Relaxed point defects in Ir5Si3 (R-3m)

Each is one defect in a periodic cell, named by the atoms that it adds and removes. Nearby atoms may have rearranged, and its site needn't be the most stable one. Unless it was free, the lattice is the bulk crystal's, which may come from another functional.

One interstitial H atom (HIr20Si12), relaxed in r2SCAN with the lattice free:
33
Lattice="-3.9901 -6.911 0 -3.9902 6.9111 0.001 0.0009 23.0361 -8.3561" pbc="T T T"
Si -4.015 23.053 -8.333
Ir -4.005 20.732 -7.544
Ir -0.034 20.754 -7.512
H -1.51 21.607 -7.497
Ir -5.992 24.194 -7.537
Ir -2 24.204 -7.544
Ir -2.023 12.688 -5.851
Ir -3.996 9.22 -5.826
Ir -6.001 12.666 -5.812
Ir -3.993 16.144 -5.812
Si -4.005 13.832 -5.157
Si -5.994 17.294 -5.198
Si -1.998 17.281 -5.186
Si -4.008 20.734 -5.198
Ir -4.007 4.619 -4.167
Ir -5.991 8.071 -4.164
Ir -2.002 8.069 -4.155
Ir -3.999 11.522 -4.164
Si -5.987 5.762 -3.177
Si -4.006 2.307 -3.122
Si -2.004 5.773 -3.122
Si -3.998 9.221 -3.139
Ir -3.982 -0.003 -2.49
Ir -5.994 3.47 -2.497
Ir -2.007 3.464 -2.509
Ir -4.006 6.914 -2.497
Ir -4.002 -4.599 -0.796
Ir -6.003 -1.155 -0.772
Ir -2.032 -1.129 -0.784
Ir -3.994 2.323 -0.772
Si -3.976 -6.868 -0.002
Si -5.976 -3.459 -0.002
Si -2.024 -3.487 -0.002
